Relaxed structures from a DFT study of interstitial H in amorphous In-Zn oxide (In:Zn = 1:3)

They can include metastable forms and reference structures, such as a clean host or a free molecule. Learned potentials proposed many of the starting structures, and made any amorphous part.

A periodic cell (HIn18O81Zn54, charge +1), relaxed in r2SCAN:
154
Lattice="12.3963 0 0 0 12.3963 0 0 0 12.3963" pbc="T T T"
Zn 5.153 11.352 0.017
In 10.337 6.74 0.052
O 10.44 2.069 0.177
Zn 5.448 2.238 0.158
O 2.535 4.51 0.189
O 11.208 8.678 0.195
O 1.574 1.507 0.317
O 1.854 7.258 0.26
Zn 7.339 4.446 0.38
H 7.415 8.372 0.482
O 9.119 5.143 0.613
Zn 0.707 5.67 1.03
Zn 3.423 8.223 0.951
O 4.654 0.715 1.089
Zn 8.719 2.009 1.121
O 1.269 10.249 1.09
Zn 12.249 2.033 1.187
O 5.714 3.82 1.328
O 4.622 6.63 1.315
Zn 12.198 11.497 1.336
O 6.308 10.924 1.498
O 8.629 8.637 1.687
In 8.394 10.784 1.664
Zn 2.811 0.965 1.776
O 12.025 3.864 1.809
In 3.774 4.688 1.796
O 11.418 6.58 2.001
O 8.181 0.444 2.138
Zn 10.613 8.924 2.06
O 10.5 10.888 2.208
In 10.159 4.647 2.382
Zn 6.102 0.387 2.476
O 12.129 0.641 2.609
O 8.587 3.28 2.702
O 1.921 5.455 2.714
O 3.753 8.892 2.754
Zn 5.294 10.035 2.827
Zn 2.056 9.96 2.899
O 6.981 6.015 3.11
O 2.311 2.404 3.177
O 2.37 11.931 3.227
Zn 0.909 3.852 3.284
In 5.242 7.16 3.309
In 6.515 3.954 3.419
In 8.302 7.593 3.571
Zn 10.718 12.091 3.709
Zn 8.422 1.585 3.754
O 6.477 1.873 3.788
O 4.471 4.459 3.75
O 1.018 8.47 3.936
O 10.166 8.58 3.942
O 6.497 8.783 3.878
O 9.812 5.769 4.101
In 11.583 7.029 4.149
O 5.534 11.617 4.143
In 1.043 0.993 4.225
In 2.226 6.764 4.299
Zn 3.561 3.023 4.615
Zn 3.65 11.754 4.716
O 9.909 1.068 4.815
O 12.384 2.909 4.789
O 8.559 10.989 4.894
O 4.096 6.941 5.037
Zn 6.759 10.387 5.101
O 0.601 5.819 5.233
O 11.901 10.986 5.254
Zn 5.914 0.948 5.417
O 4.018 1.241 5.387
Zn 8.456 5.185 5.443
In 10.16 9.861 5.641
O 2.973 10.169 5.551
O 6.627 4.338 5.65
O 8.135 7.091 5.748
Zn 10.699 2.582 5.753
In 0.984 9.502 5.864
Zn 8.749 0.113 6.161
Zn 0.807 4.016 6.161
O 11.551 8.018 6.185
O 1.249 0.653 6.259
Zn 5.196 5.472 6.322
O 2.706 3.569 6.372
O 9.302 3.78 6.448
In 3.999 8.739 6.646
O 7.264 1.151 6.72
Zn 9.839 7.214 6.762
O 5.936 9.925 6.807
Zn 7.481 3.064 6.966
O 1.999 7.898 7.015
Zn 0.366 6.628 7.149
Zn 12.254 11.979 7.089
In 2.959 1.455 7.158
O 5.277 7.223 7.229
In 7.141 8.229 7.259
O 9.109 9.015 7.274
O 10.105 11.709 7.351
O 11.101 2.307 7.722
O 0.096 4.715 7.874
O 0.988 10.421 7.878
Zn 10.488 4.241 8.05
O 4.122 0.031 8.237
Zn 2.843 4.268 8.257
O 4.698 4.815 8.278
O 9.835 6.131 8.307
Zn 9.232 10.452 8.578
Zn 5.559 10.908 8.571
Zn 10.4 0.775 8.65
Zn 0.34 2.35 8.719
O 3.908 9.639 8.739
Zn 2.614 11.201 8.746
Zn 1.452 8.603 8.815
O 2.288 2.389 8.9
O 7.227 3.615 8.859
O 12.242 0.208 9.122
Zn 5.149 6.574 9.06
O 7.06 7.233 9.129
O 0.074 7.262 9.061
Zn 10.652 7.748 9.394
O 7.454 10.2 9.359
In 8.304 5.633 9.744
O 10.659 9.723 9.696
Zn 12.342 10.719 9.698
Zn 5.5 3.893 9.813
Zn 0.298 5.485 9.831
O 2.159 4.95 9.944
O 9.029 0.629 10.014
Zn 4.192 0.765 10.098
O 9.736 3.997 10.061
In 8.282 2.525 10.239
Zn 7.665 8.57 10.466
Zn 3.917 9 10.507
O 2.47 12.191 10.534
O 1.369 9.535 10.554
O 5.674 11.946 10.622
O 0.2 2.66 10.668
O 4.299 7.115 10.701
Zn 7.566 11.68 10.669
O 9.273 7.339 10.754
O 4.436 2.581 10.855
Zn 0.681 0.671 11.001
In 2.266 3.045 11.135
O 6.593 5.183 11.08
Zn 2.75 6.109 11.359
Zn 11.09 3.665 11.496
Zn 10.383 10.058 11.574
Zn 10.134 0.37 11.709
O 11.896 5.477 11.657
O 11.772 11.714 11.786
Zn 2.258 10.882 11.915
O 8.882 11.193 12.025
O 7.412 2.43 12.099
Zn 5.734 6.687 12.067
O 6.759 8.321 12.135
Zn 0.698 8.704 12.235
O 3.906 9.82 12.215

A periodic cell (HIn18O81Zn54, charge +1), relaxed in HSE06:
154
Lattice="12.3963 0 0 0 12.3963 0 0 0 12.3963" pbc="T T T"
In 10.355 6.723 0.038
Zn 5.159 11.363 0.016
O 10.442 2.067 0.179
Zn 5.443 2.257 0.156
O 2.572 4.502 0.193
O 11.197 8.661 0.191
O 1.573 1.518 0.325
O 1.861 7.259 0.257
Zn 7.347 4.452 0.371
H 7.422 8.385 0.477
O 9.12 5.17 0.631
Zn 0.709 5.687 1.045
Zn 3.428 8.229 0.953
O 4.657 0.73 1.093
Zn 8.719 2.02 1.122
O 1.266 10.242 1.096
Zn 12.245 2.034 1.206
O 5.715 3.84 1.324
O 4.637 6.643 1.327
Zn 12.193 11.486 1.342
O 6.316 10.937 1.496
In 8.395 10.797 1.646
O 8.601 8.661 1.705
Zn 2.814 0.977 1.786
O 12.008 3.866 1.829
In 3.787 4.713 1.799
O 11.417 6.588 2.006
O 8.193 0.446 2.134
Zn 10.584 8.914 2.055
O 10.492 10.879 2.207
In 10.154 4.66 2.381
Zn 6.106 0.388 2.476
O 12.132 0.63 2.623
O 8.583 3.298 2.697
O 1.932 5.459 2.711
O 3.761 8.904 2.748
Zn 5.31 10.039 2.824
Zn 2.062 9.964 2.902
O 6.967 6.021 3.14
O 2.296 2.401 3.19
O 2.367 11.936 3.241
Zn 0.905 3.859 3.289
In 5.238 7.174 3.317
In 6.501 3.957 3.41
In 8.289 7.595 3.571
Zn 8.42 1.603 3.742
O 4.467 4.437 3.739
Zn 10.706 12.091 3.704
O 6.475 1.884 3.774
O 1.019 8.468 3.947
O 10.153 8.559 3.944
O 6.493 8.779 3.88
O 9.812 5.769 4.093
O 5.531 11.615 4.146
In 1.044 1.001 4.225
In 11.575 7.024 4.15
In 2.215 6.769 4.289
Zn 3.552 3.014 4.619
Zn 3.647 11.748 4.726
O 9.9 1.07 4.807
O 12.388 2.906 4.8
O 8.563 10.974 4.91
O 4.078 6.937 5.016
Zn 6.755 10.386 5.1
O 0.603 5.819 5.207
O 11.888 10.947 5.276
Zn 5.91 0.963 5.401
O 4.013 1.236 5.401
Zn 8.443 5.176 5.42
O 6.623 4.328 5.643
In 10.152 9.837 5.629
O 2.972 10.155 5.563
O 8.126 7.085 5.744
Zn 10.7 2.572 5.758
In 0.986 9.494 5.867
Zn 8.757 0.105 6.157
O 1.245 0.641 6.247
Zn 0.813 4.022 6.16
O 11.539 7.993 6.175
Zn 5.199 5.462 6.328
O 2.704 3.557 6.379
O 9.306 3.787 6.441
O 7.269 1.153 6.695
In 3.99 8.735 6.656
Zn 9.824 7.203 6.755
O 5.939 9.905 6.808
Zn 7.493 3.062 6.967
O 1.992 7.902 7.013
Zn 0.36 6.63 7.141
Zn 12.25 11.963 7.087
In 2.943 1.445 7.152
O 5.269 7.223 7.216
In 7.135 8.215 7.243
O 9.1 9.009 7.256
O 10.102 11.719 7.364
O 11.103 2.314 7.729
O 0.093 4.729 7.863
O 0.986 10.416 7.881
Zn 10.489 4.247 8.04
O 4.108 0.03 8.232
Zn 2.857 4.244 8.271
O 4.702 4.816 8.287
O 9.825 6.133 8.308
Zn 9.239 10.436 8.563
Zn 5.556 10.905 8.56
Zn 10.401 0.778 8.652
Zn 0.341 2.323 8.733
O 3.912 9.634 8.742
Zn 1.426 8.606 8.81
Zn 2.615 11.194 8.758
O 2.292 2.373 8.894
O 7.236 3.601 8.868
O 12.243 0.211 9.125
Zn 5.159 6.575 9.053
O 7.069 7.233 9.109
O 0.07 7.258 9.065
Zn 10.65 7.747 9.393
O 7.462 10.209 9.359
In 8.311 5.643 9.744
O 10.659 9.721 9.698
Zn 12.339 10.724 9.703
Zn 5.513 3.888 9.813
Zn 0.311 5.483 9.823
O 9.032 0.659 10.023
O 2.163 4.937 9.955
Zn 4.188 0.76 10.093
O 9.731 4.01 10.073
In 8.293 2.543 10.253
Zn 7.671 8.567 10.452
Zn 3.917 8.995 10.511
O 2.466 12.186 10.542
O 1.364 9.532 10.556
O 5.682 11.96 10.626
O 0.218 2.661 10.675
O 4.303 7.114 10.697
Zn 7.576 11.694 10.651
O 9.279 7.327 10.756
O 4.429 2.582 10.851
Zn 0.693 0.673 11.013
In 2.269 3.052 11.146
O 6.61 5.198 11.072
Zn 2.763 6.099 11.367
Zn 11.1 3.658 11.491
Zn 10.388 10.056 11.576
Zn 10.142 0.369 11.706
O 11.905 5.472 11.66
O 11.777 11.714 11.789
Zn 2.254 10.862 11.911
O 8.887 11.195 12.019
O 7.417 2.448 12.097
Zn 5.739 6.704 12.062
O 6.778 8.326 12.127
Zn 0.693 8.701 12.244
O 3.911 9.827 12.211

A periodic cell (In18O81Zn54), relaxed in r2SCAN:
153
Lattice="12.3963 0 0 0 12.3963 0 0 0 12.3963" pbc="T T T"
Zn 5.505 2.063 0.124
O 10.437 2.106 0.219
O 2.562 4.519 0.157
In 10.116 6.826 0.175
O 1.784 7.25 0.215
O 11.149 8.729 0.244
Zn 5.149 11.354 0.344
O 1.578 1.478 0.351
Zn 7.265 4.451 0.41
O 9.105 5.036 0.612
Zn 3.356 8.19 0.94
Zn 0.637 5.699 1.003
Zn 8.726 2.225 1.15
O 1.244 10.254 1.106
Zn 12.255 2.033 1.197
Zn 6.968 8.859 1.218
O 4.664 0.698 1.312
O 5.688 3.731 1.347
O 4.67 6.649 1.254
Zn 12.23 11.541 1.375
O 8.742 8.077 1.523
O 6.56 10.721 1.52
In 8.519 11.235 1.707
Zn 2.788 0.953 1.83
O 12.048 3.861 1.807
In 3.796 4.699 1.771
O 11.394 6.568 2.046
Zn 10.519 8.967 2.084
O 8.011 0.729 2.173
O 10.474 10.935 2.282
In 10.207 4.66 2.403
O 1.912 5.465 2.639
Zn 6.022 0.469 2.707
O 12.129 0.649 2.666
O 8.606 3.366 2.803
O 3.367 8.472 2.855
Zn 2.032 9.952 2.913
O 6.864 5.977 3.13
O 2.294 2.399 3.204
Zn 0.94 3.888 3.283
In 5.19 7.282 3.289
O 2.339 11.908 3.272
In 6.449 3.966 3.469
O 6.691 8.715 3.456
In 8.364 7.364 3.578
O 4.403 4.432 3.762
Zn 8.423 1.714 3.86
O 10.096 8.58 3.937
Zn 10.808 12.102 3.854
O 6.492 1.961 4.008
O 0.856 8.583 3.997
In 2.243 6.948 4.058
O 9.835 5.738 4.166
In 11.586 7.072 4.188
In 1.07 1.024 4.279
O 5.591 11.768 4.276
Zn 3.548 2.999 4.661
Zn 6.689 10.259 4.663
Zn 3.712 11.663 4.654
O 12.377 2.963 4.792
O 8.513 10.994 4.827
O 9.891 1.08 4.874
O 4.069 6.92 5.043
O 0.698 5.933 5.199
O 11.837 11.002 5.319
O 3.959 1.215 5.436
Zn 8.447 5.142 5.519
Zn 5.874 0.907 5.565
In 10.077 9.86 5.644
O 2.95 10.159 5.586
O 6.597 4.365 5.71
Zn 10.723 2.595 5.787
O 8.153 7.056 5.76
In 0.954 9.525 5.939
Zn 8.648 0.078 6.133
Zn 0.823 4.121 6.122
O 11.507 8.055 6.225
O 1.193 0.682 6.311
Zn 5.083 5.459 6.26
O 2.673 3.543 6.404
O 9.277 3.738 6.499
O 5.926 9.829 6.544
In 3.965 8.672 6.613
Zn 9.829 7.244 6.832
O 7.237 1.123 6.865
Zn 7.418 3.054 6.989
Zn 12.222 11.993 7.135
In 2.94 1.407 7.211
Zn 0.386 6.677 7.161
O 5.244 7.184 7.219
O 1.992 7.948 7.152
In 7.093 8.187 7.186
O 9.029 9.037 7.294
O 10.026 11.712 7.35
O 11.114 2.326 7.744
O 0.056 4.79 7.83
O 1.02 10.466 7.92
Zn 10.485 4.256 8.071
Zn 5.586 10.871 8.232
Zn 2.774 4.253 8.269
O 4.632 4.785 8.287
O 4.208 12.389 8.286
O 9.813 6.145 8.35
Zn 10.33 0.802 8.604
Zn 9.13 10.493 8.59
Zn 0.316 2.311 8.778
Zn 2.707 11.09 8.844
O 2.258 2.347 8.931
O 7.18 3.649 8.87
Zn 1.492 8.587 8.95
O 4.097 9.631 8.88
Zn 5.083 6.557 9.027
O 7.026 7.239 9.082
O 0.027 7.306 9.096
O 12.16 0.21 9.161
O 7.309 10.354 9.342
Zn 10.616 7.769 9.48
Zn 12.281 10.71 9.646
In 8.265 5.643 9.739
O 10.561 9.763 9.713
Zn 5.441 3.875 9.819
O 2.05 4.924 9.935
Zn 0.212 5.528 9.864
O 9.001 0.659 10.002
O 9.715 4.001 10.052
Zn 4.25 0.692 10.168
In 8.243 2.548 10.227
Zn 7.612 8.607 10.386
O 2.485 12.169 10.546
O 4.2 7.092 10.629
O 1.229 9.587 10.592
O 0.174 2.648 10.727
Zn 4.574 9.044 10.689
Zn 7.485 11.75 10.739
O 9.169 7.387 10.774
O 4.409 2.572 10.881
Zn 0.7 0.638 11.025
In 2.258 3.032 11.149
O 6.585 5.182 11.08
O 5.757 12.364 11.169
Zn 2.683 6.113 11.314
Zn 11.048 3.723 11.53
Zn 10.152 0.47 11.639
Zn 10.414 10.141 11.6
O 11.773 5.558 11.682
O 6.333 8.497 11.811
Zn 2.273 10.796 11.884
O 11.745 11.778 11.858
Zn 5.657 6.648 11.954
O 8.905 11.278 12.035
O 7.429 2.479 12.098
Zn 0.627 8.707 12.271
O 3.916 9.852 12.338

A periodic cell (In18O81Zn54), relaxed in HSE06:
153
Lattice="12.3963 0 0 0 12.3963 0 0 0 12.3963" pbc="T T T"
Zn 5.494 2.091 0.13
O 10.437 2.107 0.218
O 2.607 4.509 0.158
In 10.116 6.823 0.174
O 1.788 7.251 0.213
O 11.14 8.72 0.241
Zn 5.169 11.358 0.339
O 1.579 1.488 0.362
Zn 7.269 4.463 0.404
O 9.111 5.048 0.626
Zn 3.358 8.189 0.948
Zn 0.628 5.726 1.019
O 1.24 10.246 1.113
Zn 12.25 2.033 1.214
Zn 8.727 2.244 1.15
Zn 6.979 8.859 1.219
O 4.673 0.705 1.308
O 5.69 3.754 1.35
O 4.687 6.659 1.266
Zn 12.223 11.53 1.378
O 8.74 8.054 1.531
O 6.59 10.724 1.512
In 8.529 11.27 1.662
Zn 2.794 0.957 1.839
O 12.03 3.861 1.826
In 3.806 4.723 1.776
O 11.392 6.574 2.056
Zn 10.496 8.958 2.084
O 8.02 0.739 2.167
O 10.452 10.926 2.275
In 10.203 4.673 2.405
O 1.92 5.471 2.635
Zn 6.026 0.469 2.707
O 12.127 0.633 2.679
O 8.605 3.384 2.8
O 3.363 8.464 2.86
Zn 2.033 9.95 2.918
O 2.282 2.393 3.216
O 6.848 5.979 3.17
Zn 0.938 3.892 3.283
In 5.186 7.289 3.299
O 2.338 11.91 3.282
In 6.432 3.968 3.465
O 6.686 8.708 3.452
In 8.355 7.359 3.579
Zn 8.423 1.733 3.849
O 4.394 4.416 3.752
O 10.088 8.563 3.941
Zn 10.798 12.09 3.858
O 6.489 1.971 3.99
O 0.857 8.573 4.011
In 2.237 6.947 4.054
O 9.828 5.746 4.157
In 11.583 7.07 4.19
In 1.066 1.028 4.276
O 5.587 11.767 4.272
Zn 3.536 2.993 4.667
Zn 6.691 10.263 4.657
Zn 3.707 11.666 4.668
O 12.382 2.958 4.801
O 8.519 10.978 4.847
O 9.882 1.081 4.865
O 4.058 6.918 5.033
O 0.696 5.93 5.176
O 11.82 10.968 5.326
Zn 5.875 0.919 5.547
O 3.957 1.213 5.452
Zn 8.431 5.132 5.496
In 10.072 9.835 5.633
O 2.948 10.143 5.586
O 6.591 4.352 5.709
Zn 10.723 2.585 5.792
O 8.139 7.05 5.758
In 0.956 9.518 5.939
Zn 8.662 0.071 6.134
Zn 0.823 4.125 6.123
O 11.496 8.031 6.218
O 1.193 0.663 6.294
Zn 5.092 5.454 6.274
O 2.668 3.534 6.413
O 9.283 3.749 6.494
O 5.917 9.808 6.541
In 3.956 8.659 6.601
O 7.245 1.127 6.838
Zn 9.812 7.232 6.823
Zn 7.433 3.053 6.998
O 1.986 7.952 7.14
Zn 12.219 11.981 7.131
In 2.922 1.4 7.207
Zn 0.379 6.679 7.156
O 5.237 7.188 7.212
In 7.088 8.181 7.175
O 9.023 9.031 7.274
O 10.035 11.722 7.361
O 11.118 2.334 7.75
O 0.054 4.801 7.824
O 1.016 10.458 7.917
Zn 10.485 4.265 8.063
Zn 5.572 10.855 8.226
Zn 2.785 4.232 8.285
O 4.634 4.788 8.299
O 4.19 12.389 8.279
O 9.808 6.153 8.356
Zn 10.334 0.807 8.607
Zn 9.144 10.476 8.573
Zn 0.315 2.3 8.796
O 2.261 2.335 8.927
O 7.191 3.641 8.883
Zn 1.476 8.591 8.94
O 4.089 9.627 8.884
Zn 2.708 11.091 8.852
Zn 5.09 6.561 9.023
O 7.034 7.239 9.064
O 0.028 7.305 9.1
O 12.163 0.214 9.163
O 7.321 10.354 9.329
Zn 10.617 7.767 9.482
Zn 12.283 10.716 9.649
In 8.272 5.657 9.741
O 10.566 9.76 9.712
Zn 5.452 3.871 9.82
O 2.051 4.913 9.949
Zn 0.224 5.532 9.865
O 9.001 0.698 10.004
O 9.714 4.021 10.062
Zn 4.246 0.687 10.167
In 8.257 2.576 10.248
Zn 7.608 8.605 10.376
O 4.204 7.092 10.628
O 1.225 9.586 10.592
O 2.483 12.162 10.557
O 0.19 2.652 10.739
Zn 4.566 9.043 10.696
Zn 7.494 11.766 10.704
O 9.17 7.382 10.78
O 4.404 2.571 10.878
Zn 0.714 0.641 11.039
O 6.6 5.199 11.076
O 5.758 12.343 11.149
In 2.261 3.039 11.159
Zn 2.698 6.102 11.325
Zn 11.056 3.729 11.536
Zn 10.165 0.477 11.624
Zn 10.422 10.141 11.597
O 11.775 5.565 11.691
O 6.343 8.503 11.809
Zn 5.659 6.664 11.948
Zn 2.275 10.776 11.883
O 11.75 11.779 11.859
O 8.914 11.288 12.01
O 7.427 2.496 12.098
Zn 0.623 8.705 12.273
O 3.922 9.854 12.346

A periodic cell (HIn18O81Zn54, charge +1), relaxed in r2SCAN:
154
Lattice="12.3963 0 0 0 12.3963 0 0 0 12.3963" pbc="T T T"
Zn 5.49 2.09 0.085
H 6.379 9.163 0.059
O 10.406 2.085 0.203
O 2.527 4.526 0.181
In 10.12 6.907 0.205
O 1.838 7.265 0.247
O 11.225 8.73 0.196
Zn 5.084 11.423 0.156
O 1.571 1.499 0.332
Zn 7.292 4.427 0.413
O 9.061 5.165 0.647
Zn 3.389 8.224 0.936
Zn 0.631 5.732 1.016
Zn 8.672 1.927 1.12
O 1.248 10.263 1.09
O 4.656 0.693 1.246
Zn 12.228 2.026 1.171
O 6.373 10.419 1.221
O 5.688 3.72 1.341
O 4.656 6.638 1.295
Zn 12.183 11.511 1.337
O 8.822 8.441 1.588
In 8.401 10.674 1.59
Zn 2.775 0.955 1.807
O 12.019 3.866 1.791
In 3.785 4.668 1.77
O 11.423 6.629 2.044
O 8.013 0.35 2.111
Zn 10.735 8.945 2.119
O 10.456 10.897 2.217
In 10.145 4.6 2.357
Zn 6.045 0.447 2.607
O 12.104 0.643 2.618
O 8.579 3.21 2.691
O 1.921 5.461 2.673
Zn 5.295 9.94 2.717
O 3.704 8.845 2.754
Zn 2.037 9.98 2.889
O 6.989 5.949 3.129
O 2.299 2.41 3.197
Zn 0.907 3.871 3.263
In 5.261 7.109 3.315
O 2.343 11.938 3.259
In 6.508 3.902 3.42
In 8.355 7.524 3.494
Zn 8.443 1.505 3.723
O 4.471 4.446 3.748
O 6.563 8.725 3.793
Zn 10.733 12.057 3.75
O 6.519 1.851 3.928
O 0.987 8.523 3.952
O 10.16 8.59 3.978
O 5.494 11.492 3.957
O 9.806 5.728 4.069
In 1.015 1.009 4.233
In 2.211 6.821 4.202
In 11.559 7.014 4.194
Zn 3.531 3.026 4.629
Zn 3.686 11.729 4.688
O 9.919 1.074 4.824
O 12.374 2.942 4.781
O 8.559 11.026 4.903
O 4.061 6.947 5.009
Zn 6.773 10.371 4.966
O 0.636 5.861 5.234
O 11.882 10.994 5.272
O 4.046 1.211 5.413
Zn 8.441 5.17 5.413
Zn 5.911 1.149 5.628
O 2.981 10.182 5.585
O 6.616 4.305 5.669
O 8.193 7.072 5.715
In 10.138 9.865 5.671
Zn 10.697 2.607 5.758
In 0.986 9.519 5.896
Zn 0.81 4.05 6.149
Zn 8.743 0.138 6.169
O 11.547 8.03 6.224
O 1.241 0.668 6.258
Zn 5.143 5.395 6.323
O 2.701 3.54 6.38
O 9.313 3.817 6.467
In 3.98 8.696 6.623
O 5.928 9.86 6.653
Zn 9.84 7.241 6.819
O 7.306 1.179 6.856
Zn 7.521 3.12 7.031
O 2.003 7.923 7.087
Zn 12.26 11.998 7.1
In 2.946 1.421 7.181
Zn 0.383 6.651 7.184
O 5.257 7.168 7.181
In 7.114 8.161 7.152
O 9.04 9.039 7.285
O 10.095 11.72 7.352
O 11.097 2.337 7.724
O 0.096 4.746 7.864
O 1.024 10.453 7.884
Zn 10.5 4.279 8.072
O 4.201 0.014 8.257
Zn 2.792 4.256 8.278
O 4.655 4.786 8.278
Zn 5.584 10.902 8.312
O 9.842 6.169 8.364
Zn 10.385 0.803 8.637
Zn 9.153 10.504 8.568
Zn 0.316 2.377 8.752
O 4.039 9.631 8.808
Zn 2.679 11.128 8.819
O 2.267 2.366 8.906
O 7.213 3.679 8.9
Zn 1.494 8.603 8.888
Zn 5.118 6.566 9.02
O 12.221 0.229 9.123
O 0.064 7.293 9.1
O 7.043 7.251 9.069
O 7.329 10.387 9.319
Zn 10.647 7.772 9.47
Zn 12.291 10.727 9.627
O 10.588 9.759 9.672
Zn 5.472 3.915 9.841
In 8.293 5.673 9.771
O 2.076 4.934 9.949
Zn 0.235 5.533 9.908
O 9.027 0.667 10.005
Zn 4.219 0.77 10.11
O 9.733 4.031 10.069
In 8.287 2.559 10.246
Zn 7.677 8.658 10.319
O 1.262 9.601 10.545
O 2.49 12.205 10.522
O 4.236 7.064 10.639
Zn 4.438 9.022 10.596
O 0.168 2.673 10.707
Zn 7.507 11.781 10.711
O 9.182 7.431 10.783
O 4.399 2.623 10.87
O 5.768 0.033 11.05
Zn 0.688 0.664 10.992
O 6.6 5.227 11.11
In 2.245 3.048 11.155
Zn 2.709 6.11 11.337
Zn 11.062 3.731 11.542
Zn 10.426 10.108 11.565
Zn 10.127 0.404 11.682
O 11.773 5.575 11.707
O 6.287 8.564 11.665
O 11.758 11.764 11.804
Zn 2.233 10.844 11.864
Zn 5.681 6.69 12.014
O 8.883 11.2 11.989
O 7.43 2.47 12.104
Zn 0.687 8.703 12.209
O 3.877 9.868 12.238

A periodic cell (HIn18O81Zn54, charge +1), relaxed in HSE06:
154
Lattice="12.3963 0 0 0 12.3963 0 0 0 12.3963" pbc="T T T"
Zn 5.477 2.111 0.098
H 6.389 9.176 0.051
Zn 5.105 11.433 0.144
O 10.402 2.086 0.204
O 2.586 4.513 0.181
In 10.115 6.912 0.2
O 1.841 7.273 0.242
O 11.215 8.72 0.182
O 1.572 1.511 0.342
Zn 7.296 4.436 0.418
O 9.056 5.197 0.674
Zn 3.393 8.24 0.928
Zn 0.614 5.776 1.03
Zn 8.667 1.937 1.123
O 1.242 10.267 1.083
O 4.668 0.699 1.248
Zn 12.222 2.028 1.189
O 6.394 10.439 1.22
O 5.685 3.743 1.35
O 4.669 6.654 1.313
Zn 12.174 11.507 1.338
O 8.819 8.442 1.593
In 8.416 10.677 1.574
Zn 2.786 0.972 1.814
O 11.997 3.873 1.807
In 3.795 4.699 1.782
O 8.035 0.347 2.111
O 11.417 6.662 2.055
Zn 10.73 8.924 2.122
O 10.457 10.879 2.222
In 10.136 4.606 2.356
Zn 6.064 0.431 2.604
O 12.109 0.637 2.633
O 8.574 3.226 2.687
O 1.92 5.477 2.656
O 3.705 8.899 2.717
Zn 5.314 9.949 2.711
Zn 2.041 10.003 2.878
O 2.296 2.428 3.205
O 6.974 5.948 3.166
Zn 0.901 3.888 3.261
In 5.259 7.119 3.327
O 2.344 11.961 3.268
In 6.488 3.905 3.413
In 8.346 7.515 3.485
Zn 8.444 1.523 3.714
O 4.466 4.465 3.753
O 6.57 8.718 3.777
Zn 10.74 12.045 3.758
O 6.516 1.863 3.902
O 0.969 8.547 3.952
O 10.136 8.566 3.986
O 5.501 11.494 3.97
O 9.802 5.725 4.057
In 1.027 1.033 4.227
In 2.177 6.848 4.165
In 11.539 7.009 4.204
Zn 3.527 3.041 4.637
Zn 3.686 11.73 4.693
O 9.913 1.072 4.817
O 12.386 2.946 4.79
O 4.003 7.073 4.947
O 8.56 11.002 4.917
Zn 6.772 10.352 4.966
O 0.634 5.863 5.195
O 11.859 10.96 5.291
O 4.043 1.222 5.423
Zn 8.441 5.145 5.394
Zn 5.914 1.163 5.598
O 2.974 10.191 5.606
O 6.637 4.242 5.676
O 8.175 7.042 5.717
In 10.126 9.836 5.663
Zn 10.712 2.588 5.765
In 0.99 9.524 5.89
Zn 0.823 4.066 6.146
Zn 8.755 0.119 6.161
O 1.236 0.665 6.242
O 11.525 8 6.217
O 2.708 3.539 6.397
O 9.335 3.818 6.466
Zn 5.246 5.284 6.468
In 3.968 8.656 6.57
O 5.915 9.806 6.643
O 7.308 1.161 6.83
Zn 9.816 7.226 6.817
Zn 7.579 3.079 7.052
O 1.988 7.931 7.072
In 7.096 8.127 7.133
Zn 12.256 11.989 7.094
In 2.933 1.412 7.172
Zn 0.375 6.66 7.177
O 5.238 7.117 7.15
O 9.016 9.024 7.262
O 10.093 11.725 7.366
O 11.104 2.34 7.736
O 0.098 4.766 7.849
O 1.014 10.45 7.88
Zn 10.512 4.286 8.069
O 4.186 0.006 8.242
Zn 2.791 4.231 8.303
O 4.657 4.772 8.34
Zn 5.565 10.868 8.292
O 9.83 6.169 8.372
Zn 9.154 10.481 8.547
Zn 10.384 0.801 8.639
Zn 0.32 2.345 8.77
O 4.031 9.613 8.801
Zn 2.681 11.12 8.812
O 2.273 2.347 8.9
O 7.231 3.665 8.915
Zn 1.479 8.607 8.874
Zn 5.105 6.583 9.022
O 7.035 7.242 9.05
O 12.22 0.23 9.124
O 0.06 7.295 9.105
O 7.332 10.382 9.306
Zn 10.643 7.77 9.475
Zn 12.286 10.728 9.622
O 10.583 9.756 9.67
In 8.295 5.679 9.772
Zn 5.498 3.904 9.881
Zn 0.246 5.545 9.911
O 9.027 0.698 10.013
O 2.073 4.922 9.968
Zn 4.217 0.76 10.099
O 9.733 4.047 10.086
In 8.306 2.58 10.275
Zn 7.663 8.651 10.304
O 1.256 9.601 10.537
O 2.485 12.201 10.52
O 4.238 7.069 10.649
Zn 4.424 9.026 10.594
O 0.187 2.674 10.718
Zn 7.517 11.787 10.683
O 9.171 7.423 10.784
O 4.392 2.612 10.875
O 5.771 0.02 11.024
Zn 0.699 0.663 11.002
O 6.615 5.243 11.116
In 2.25 3.05 11.172
Zn 2.724 6.097 11.353
Zn 11.077 3.734 11.544
Zn 10.428 10.111 11.562
Zn 10.132 0.406 11.678
O 11.773 5.583 11.718
O 6.293 8.575 11.667
O 11.759 11.769 11.804
Zn 2.233 10.831 11.852
Zn 5.685 6.71 12.019
O 8.887 11.204 11.982
O 7.425 2.486 12.108
Zn 0.681 8.707 12.205
O 3.885 9.884 12.226
